Relaxed surfaces of TaOI2Br (C2/m)

Miller indices refer to the conventional cell with roughly a = 15.4 Å, b = 3.9 Å, c = 13.1 Å, beta = 121.1°. A slab's termination, or an adsorbate's site, needn't be the most stable one. Unless it was free, the lattice is the bulk crystal's, which may come from another functional.

A (100) slab (6 Br, 12 I, 6 O and 6 Ta atoms), relaxed in r2SCAN+rVV10:
30
Lattice="3.8453 0 0 0 12.5178 0 0 0 35.5404" pbc="T T F"
I 0 3.538 7.442
Ta 0 3.155 10.072
Br 0 0.721 10.229
O 1.923 3.264 10.166
I 0 6.054 10.388
I 0 3.324 12.969
Br 0 8.649 13.048
O 1.923 6.099 13.209
Ta 0 6.227 13.291
I 1.923 12.16 13.529
I 0 5.911 15.93
Ta 1.923 11.829 16.163
Br 1.923 9.399 16.336
O 0 11.949 16.255
I 1.923 2.21 16.475
I 1.923 11.968 19.066
Br 1.923 4.779 19.204
O 0 2.23 19.285
Ta 1.923 2.349 19.378
I 0 8.267 19.611
I 1.923 2.018 22.012
Ta 0 7.951 22.249
O 1.923 8.079 22.331
Br 0 5.529 22.493
I 0 10.854 22.571
I 0 8.124 25.152
Br 0 0.939 25.311
O 1.923 10.914 25.374
Ta 0 11.023 25.468
I 0 10.64 28.099

A (201) slab (6 Br, 12 I, 6 O and 6 Ta atoms), relaxed in r2SCAN+rVV10:
30
Lattice="3.8453 0 0 1.9226 17.4988 0 0 0 32.3819" pbc="T T F"
I 3.845 0.648 7.426
Br 1.923 14.535 9.06
Ta 1.923 16.871 9.758
O 3.845 16.941 9.883
I 3.845 1.976 11.071
I 3.845 12.351 11.806
I 1.923 16.008 12.528
Br 3.845 8.759 13.466
O 1.923 1.025 13.725
Ta 3.845 1.113 13.849
Ta 3.845 11.1 14.148
O 1.923 11.177 14.278
Br 3.845 3.462 14.484
I 3.845 13.708 15.458
I 1.923 6.56 16.183
I 1.923 17.377 16.199
I 3.845 10.229 16.924
Br 1.923 2.976 17.897
O 1.923 12.76 18.104
Ta 3.845 12.838 18.234
Ta 1.923 5.326 18.533
O 3.845 5.413 18.657
Br 3.845 15.178 18.916
I 1.923 7.929 19.854
I 3.845 11.586 20.576
I 1.923 4.463 21.311
O 3.845 6.996 22.499
Ta 1.923 7.066 22.624
Br 1.923 9.402 23.322
I 1.923 5.79 24.956
